Relaxed structures: Pm-3m TbHg(110) on R-3c GaF3(01-12)

4 cells of TbHg(110) on 3 of GaF3(01-12), with [1-10] along [01-1-1]; the film is strained by −0.4% and −2.0% in the plane and +1.2% along its normal. The learned potential PET-MAD placed the film on the substrate, for up to three pairs of terminations. DFT then relaxed up to 6 Å on each side of the interface, with the rest of the substrate held and the rest of the film rigid, and the same atoms of each slab alone.

The interface (108 F, 36 Ga, 20 Hg and 20 Tb atoms), relaxed in r2SCAN+rVV10:
184
Lattice="0 5.2051 0 -14.4874 0 0 0 0 48" pbc="T T F"
F -12.692 4.509 7.032
F -7.863 4.509 7.032
F -3.034 4.509 7.032
F -11 2.786 8.25
F -6.17 2.786 8.25
F -1.341 2.786 8.25
F -10.452 0.238 8.308
F -5.623 0.238 8.308
F -0.794 0.238 8.308
Ga -12.028 4.38 8.641
Ga -7.199 4.38 8.641
Ga -2.37 4.38 8.641
Ga -9.661 1.753 8.979
Ga -4.832 1.753 8.979
Ga -0.003 1.753 8.979
F -12.926 0.807 9.246
F -8.097 0.807 9.246
F -3.268 0.807 9.246
F -13.514 3.287 9.256
F -8.685 3.287 9.256
F -3.856 3.287 9.256
F -11.461 4.224 10.505
F -6.631 4.224 10.505
F -1.802 4.224 10.505
F -10.379 1.61 10.665
F -5.55 1.61 10.665
F -0.721 1.61 10.665
F -12.97 2.462 11.871
F -8.141 2.462 11.871
F -3.312 2.462 11.871
F -13.597 5.069 11.865
F -8.768 5.069 11.865
F -3.938 5.069 11.865
Ga -12.062 4.059 12.311
Ga -7.233 4.059 12.311
Ga -2.404 4.059 12.311
Ga -14.481 1.45 12.388
Ga -9.652 1.45 12.388
Ga -4.822 1.45 12.388
F -11.194 0.453 12.828
F -6.365 0.453 12.828
F -1.536 0.453 12.828
F -10.537 3.056 12.828
F -5.708 3.056 12.828
F -0.879 3.056 12.828
F -13.83 1.268 14.113
F -9.001 1.268 14.113
F -4.172 1.268 14.113
F -12.73 3.871 14.113
F -7.901 3.871 14.113
F -3.072 3.871 14.113
F -11.194 2.083 15.398
F -6.365 2.083 15.398
F -1.536 2.083 15.398
F -10.537 4.686 15.398
F -5.708 4.686 15.398
F -0.879 4.686 15.398
Ga -9.658 1.087 15.879
Ga -4.829 1.087 15.879
Ga 0 1.087 15.879
Ga -12.073 3.69 15.879
Ga -7.244 3.69 15.879
Ga -2.415 3.69 15.879
F -12.951 0.091 16.36
F -8.122 0.091 16.36
F -3.293 0.091 16.36
F -13.609 2.693 16.36
F -8.78 2.693 16.36
F -3.95 2.693 16.36
F -10.316 0.906 17.645
F -5.486 0.906 17.645
F -0.657 0.906 17.645
F -11.415 3.508 17.645
F -6.586 3.508 17.645
F -1.757 3.508 17.645
F -12.951 1.721 18.93
F -8.122 1.721 18.93
F -3.293 1.721 18.93
F -13.609 4.324 18.93
F -8.78 4.324 18.93
F -3.95 4.324 18.93
Ga -9.658 0.725 19.41
Ga -4.829 0.725 19.41
Ga 0 0.725 19.41
Ga -12.073 3.327 19.41
Ga -7.244 3.327 19.41
Ga -2.415 3.327 19.41
F -10.537 2.331 19.891
F -5.708 2.331 19.891
F -0.879 2.331 19.891
F -11.194 4.934 19.891
F -6.365 4.934 19.891
F -1.536 4.934 19.891
F -13.83 0.543 21.176
F -9.001 0.543 21.176
F -4.172 0.543 21.176
F -12.73 3.146 21.176
F -7.901 3.146 21.176
F -3.072 3.146 21.176
F -11.194 1.359 22.461
F -6.365 1.359 22.461
F -1.536 1.359 22.461
F -10.537 3.961 22.461
F -5.708 3.961 22.461
F -0.879 3.961 22.461
Ga -9.653 0.367 22.905
Ga -4.86 0.36 22.901
Ga -0.015 0.361 22.9
Ga -2.439 2.964 22.947
Ga -12.07 2.958 22.982
Ga -7.205 2.951 23.034
F -13.607 1.929 23.422
F -8.79 1.941 23.448
F -3.942 1.933 23.4
F -3.316 4.58 23.395
F -13.003 4.547 23.462
F -8.176 4.557 23.453
F -5.631 0.248 24.65
F -6.42 2.805 24.639
F -0.701 0.194 24.69
F -1.81 2.786 24.71
F -10.256 0.167 24.786
F -11.505 2.782 24.764
F -3.962 3.746 25.798
F -3.463 1.175 26.035
F -14.095 3.156 26.013
F -8.281 3.567 25.985
F -7.768 1.003 26.075
Ga -4.888 0.031 26.274
F -12.897 0.534 26.267
Ga -14.453 4.88 26.285
Ga -9.222 5.108 26.253
Ga -2.452 2.771 26.563
Ga -12.094 2.518 26.782
F -1.284 0.57 27.204
F -5.931 4.027 27.334
Ga -7.554 2.464 27.436
F -9.821 1.231 27.451
F -5.672 1.282 27.47
F -10.018 4.022 27.569
F -3.896 5.063 28.281
F -14.318 4.33 28.393
F -7.82 5.133 28.532
F -11.811 0.171 28.749
Tb -1.971 4.61 29.082
Tb -5.824 5.069 29.397
Tb -9.771 5.171 29.465
Hg -3.998 2.384 30.22
Hg -7.765 2.511 30.172
Tb -13.216 4.884 30.223
Hg -0.616 2.092 30.373
Hg -11.275 2.511 30.438
Hg -7.683 5.044 32.256
Hg -4.094 5.019 32.291
Tb -5.903 2.427 32.6
Hg -11.222 5.079 32.626
Tb -9.422 2.441 32.682
Tb -2.369 2.394 32.685
Hg -0.628 4.947 32.657
Tb -13.176 2.367 32.799
Hg -11.364 2.392 35.301
Hg -7.742 2.392 35.301
Hg -4.12 2.392 35.301
Hg -0.498 2.392 35.301
Tb -13.175 4.995 35.301
Tb -9.553 4.995 35.301
Tb -5.931 4.995 35.301
Tb -2.309 4.995 35.301
Tb -13.173 2.382 37.934
Tb -9.551 2.382 37.934
Tb -5.929 2.382 37.934
Tb -2.307 2.382 37.934
Hg -11.365 4.99 37.965
Hg -7.743 4.99 37.965
Hg -4.121 4.99 37.965
Hg -0.499 4.99 37.965
Hg -11.369 2.381 40.608
Hg -7.748 2.381 40.608
Hg -4.126 2.381 40.608
Hg -0.504 2.381 40.608
Tb -13.178 4.982 40.578
Tb -9.556 4.982 40.578
Tb -5.934 4.982 40.578
Tb -2.312 4.982 40.578

The strained slab of Pm-3m TbHg(110) alone (20 Hg and 20 Tb atoms), relaxed in r2SCAN+rVV10:
40
Lattice="0 5.2051 0 -14.4874 0 0 0 0 24" pbc="T T F"
Hg -11.23 2.416 6.819
Hg -7.608 2.416 6.819
Hg -3.986 2.416 6.819
Hg -0.364 2.416 6.819
Tb -13.041 5.018 6.753
Tb -9.419 5.018 6.753
Tb -5.797 5.018 6.753
Tb -2.175 5.018 6.753
Hg -11.229 5.018 9.343
Hg -7.608 5.018 9.343
Hg -3.986 5.018 9.343
Hg -0.364 5.018 9.343
Tb -13.04 2.416 9.404
Tb -9.418 2.416 9.404
Tb -5.797 2.416 9.404
Tb -2.175 2.416 9.404
Hg -11.23 2.419 12.001
Hg -7.608 2.419 12.001
Hg -3.986 2.419 12.001
Hg -0.364 2.419 12.001
Tb -13.041 5.022 12.001
Tb -9.419 5.022 12.001
Tb -5.797 5.022 12.001
Tb -2.175 5.022 12.001
Tb -13.038 2.409 14.634
Tb -9.416 2.409 14.634
Tb -5.795 2.409 14.634
Tb -2.173 2.409 14.634
Hg -11.23 5.018 14.665
Hg -7.609 5.018 14.665
Hg -3.987 5.018 14.665
Hg -0.365 5.018 14.665
Hg -11.235 2.409 17.308
Hg -7.613 2.409 17.308
Hg -3.991 2.409 17.308
Hg -0.37 2.409 17.308
Tb -13.043 5.01 17.278
Tb -9.422 5.01 17.278
Tb -5.8 5.01 17.278
Tb -2.178 5.01 17.278
